Relaxed surfaces of SiS2Se2K4 (P21212)

Miller indices refer to the conventional cell with roughly a = 8.5 Å, b = 8.5 Å, c = 7.7 Å. A slab's termination, or an adsorbate's site, needn't be the most stable one. Unless it was free, the lattice is the bulk crystal's, which may come from another functional.

A (010) slab (16 K, 8 S, 8 Se and 4 Si atoms), relaxed in r2SCAN+rVV10 with the first 20 atoms held:
36
Lattice="7.6443 0 0 0 8.3966 0 0 0 33.1379" pbc="T T F"
K 1.705 3.541 11.987
K 5.939 7.739 12.737
S 4.471 4.853 12.805
Se 6.961 2.442 13.763
K 2.233 6.74 13.834
Si 5.658 4.198 14.466
K 2.233 1.656 15.097
Se 6.961 5.955 15.168
S 4.471 3.544 16.126
K 5.939 0.658 16.194
K 1.705 4.856 16.944
S 3.173 7.742 17.012
Se 0.683 1.757 17.97
K 5.411 5.855 18.041
Si 1.987 0 18.672
K 5.411 2.542 19.304
Se 0.683 6.64 19.375
S 3.173 0.655 20.333
K 1.705 3.541 20.401
K 5.939 7.739 21.151
K 7.43 0.027 8.327
Se 2.059 2.05 9.23
K 3.673 5.215 9.561
S 4.7 8.042 9.593
Si 2.844 0.257 10.461
Se 1.294 6.943 10.598
K 5.475 2.452 10.997
S 3.252 0.897 12.44
S 4.392 5.095 20.698
K 2.17 6.65 22.141
Se 6.351 2.745 22.54
Si 4.8 4.455 22.677
S 2.944 3.844 23.544
K 3.971 1.016 23.577
Se 5.585 6.249 23.908
K 0.214 4.225 24.811

A (110) slab (16 K, 8 S, 8 Se and 4 Si atoms), relaxed in r2SCAN+rVV10 with the first 16 atoms held:
36
Lattice="7.6443 0 0 0 11.8867 0 0 0 25.9939" pbc="T T F"
S 4.471 4.281 10.735
Se 0.683 1.714 10.772
K 5.939 9.643 11.311
K 2.233 8.162 11.378
S 3.173 11.149 11.662
Se 6.961 6.662 11.765
K 1.705 4.629 12.242
K 5.411 1.324 12.271
K 5.411 4.558 13.723
K 1.705 1.253 13.752
Se 6.961 11.107 14.229
S 3.173 6.62 14.332
K 2.233 9.608 14.615
K 5.939 8.126 14.683
Se 0.683 4.169 15.222
S 4.471 1.601 15.259
K 1.522 7.546 7.911
K 5.143 10.139 7.977
Se 7.022 5.268 8.277
S 3.339 0.684 8.474
K 5.972 2.338 8.724
K 2.227 3.554 8.668
Se 0.623 10.286 9.155
S 4.374 7.471 9.301
Si 2.03 0.009 10.008
Si 5.665 5.914 10.009
Si 2.03 5.873 15.986
Si 5.665 11.855 15.985
S 4.374 10.298 16.693
Se 0.623 7.483 16.839
K 2.227 2.328 17.326
K 5.972 3.545 17.27
S 3.339 5.199 17.519
Se 7.022 0.614 17.717
K 5.143 7.63 18.017
K 1.522 10.223 18.083

A (111) slab (24 K, 12 S, 12 Se and 6 Si atoms), relaxed in r2SCAN+rVV10 with the first 26 atoms held:
54
Lattice="11.3551 0 0 5.1462 10.1363 0 0 0 30.7603" pbc="T T F"
Se 4.45 4.793 12.472
K 6.871 6.839 12.61
K 11.077 9.458 12.944
K 9.592 4.322 13.044
S 3.589 1.391 13.298
Se 4.863 9.106 13.596
Se 7.048 2.307 13.651
Si 4.871 3.013 13.862
K 12.041 2.03 14.191
S 11.933 5.432 14.826
K 3.481 6.501 15.081
K 7.843 9.215 15.273
K 13.798 10.007 15.439
Se 8.475 6.106 15.541
S 4.557 3.656 15.882
S 10.965 8.68 15.947
Si 10.651 6.567 16.115
K 7.679 3.234 16.631
Se 10.659 1.641 17.164
K 13.08 3.687 17.302
K 5.931 6.305 17.636
K 4.445 1.17 17.736
S 14.944 8.375 17.99
Se 11.072 5.953 18.288
Se 7.048 9.291 18.343
Si 16.227 9.997 18.554
Se 9.745 7.846 7.857
K 12.878 8.012 8.067
K 6.706 6.909 8.315
K 10.636 2.395 8.534
S 8.542 4.648 9.068
Se 12.118 5.167 9.081
Si 10.03 6.138 9.368
S 5.807 9.309 10.015
K 8.815 9.634 10.331
K 7.526 2.308 10.644
Se 13.639 9.372 10.821
K 2.251 2.958 10.962
S 9.87 6.951 11.351
S 10.67 1.945 11.531
Si 15.761 9.953 11.482
K 12.97 6.448 11.937
K 12.184 8.898 18.823
S 6.867 1.821 19.391
Se 3.838 3.976 19.572
K 9.633 3.311 19.661
K 8.754 7.229 20.017
S 10.741 0.353 20.615
Si 5.747 3.239 20.586
S 7.031 4.955 20.769
K 4.493 6.968 20.767
K 2.357 1.495 21.08
K 8.103 1.201 22.171
Se 5.188 2.223 22.532
